Relaxed point defects in ZnS (P63mc)

Each is one defect in a periodic cell, named by the atoms that it adds and removes. Nearby atoms may have rearranged, and its site needn't be the most stable one. Unless it was free, the lattice is the bulk crystal's, which may come from another functional.

One interstitial H atom (HS24Zn24, charge +1), loosely relaxed in r2SCAN:
49
Lattice="7.6135 0 -6.2438 -3.8067 6.5935 -6.2438 3.8067 6.5935 6.2438" pbc="T T T"
Zn 3.779 4.414 -9.339
Zn 1.888 7.684 -9.326
Zn 5.683 7.715 -9.324
S 3.765 4.439 -7.015
S 1.869 7.704 -7.004
S 5.67 7.71 -7.001
Zn 3.826 2.248 -6.299
Zn 1.858 5.509 -6.219
Zn 5.665 5.526 -6.215
Zn 3.778 8.803 -6.216
Zn 7.566 8.797 -6.216
Zn 7.459 2.286 -6.133
S 3.846 2.252 -3.941
S -1.926 5.508 -3.852
S 1.867 5.528 -3.893
S 5.681 5.527 -3.879
S -0.033 8.82 -3.879
S 3.78 8.814 -3.88
S 7.589 8.815 -3.88
S 5.693 12.11 -3.893
S 7.574 2.228 -3.835
Zn -0.007 4.44 -3.081
Zn 3.764 4.448 -3.127
Zn 7.578 4.432 -3.091
Zn 1.872 7.722 -3.107
Zn 5.686 7.721 -3.108
Zn 9.479 7.692 -3.117
Zn 3.806 11.01 -3.122
H 1.674 1.085 -1.806
S -0.045 4.418 -0.755
S 3.743 4.411 -0.797
S 7.593 4.403 -0.767
S 1.844 7.7 -0.777
S 9.499 7.694 -0.788
S -0.047 10.995 -0.767
S 3.766 11.023 -0.79
S 5.674 7.71 -0.73
S 1.836 1.109 -0.455
Zn 3.858 2.271 0.046
Zn 1.858 5.513 0.023
Zn 5.671 5.452 -0.049
Zn 9.479 5.506 0.026
Zn 3.716 8.83 -0.046
Zn 1.854 11.971 0.087
Zn 5.704 7.72 2.241
S 1.868 5.512 2.349
S 5.676 5.463 2.313
S 3.742 8.844 2.319
Zn 3.747 4.42 3.147

One interstitial H atom (HS24Zn24, atomic moments summing to 0.6 μB), relaxed in r2SCAN:
49
Lattice="7.6135 0 -6.2438 -3.8067 6.5935 -6.2438 3.8067 6.5935 6.2438" pbc="T T T"
H 4.019 6.707 -11.769
Zn 3.83 4.419 -9.347
Zn 1.934 7.705 -9.346
S 3.801 4.405 -7.013
S 1.927 7.697 -7.01
S 5.726 7.683 -7.004
Zn 3.812 2.209 -6.242
Zn -1.95 5.539 -6.211
Zn 1.893 5.496 -6.222
Zn 5.719 5.48 -6.225
Zn 0.046 8.82 -6.231
Zn 3.827 8.793 -6.221
Zn 5.72 12.097 -6.233
S 3.849 2.218 -3.91
S 7.643 2.23 -3.866
S -1.856 5.497 -3.865
S 1.927 5.506 -3.884
S 5.734 5.516 -3.887
S 0.02 8.799 -3.9
S 3.827 8.811 -3.885
S 7.637 8.817 -3.895
S 5.726 12.101 -3.89
Zn 1.94 1.117 -3.16
Zn 0.045 4.388 -3.082
Zn 3.835 4.411 -3.113
Zn 7.64 4.432 -3.101
Zn -1.878 7.701 -3.091
Zn 1.925 7.706 -3.108
Zn 5.736 7.716 -3.111
Zn 3.82 11.009 -3.099
S 1.973 1.132 -0.824
S 0.004 4.367 -0.753
S 3.828 4.415 -0.778
S 7.623 4.395 -0.769
S 1.908 7.68 -0.774
S 5.71 7.71 -0.776
S 9.508 7.7 -0.798
S -0.005 10.97 -0.792
S 3.79 11.009 -0.766
Zn 0.025 2.125 0.034
Zn 1.905 5.479 0.007
Zn 5.728 5.51 0.001
Zn 0.014 8.782 0.015
Zn 3.801 8.808 -0.001
S 1.931 5.509 2.342
S 5.73 5.509 2.336
S 3.833 8.801 2.337
Zn 3.832 4.406 3.118
Zn 1.929 7.706 3.112
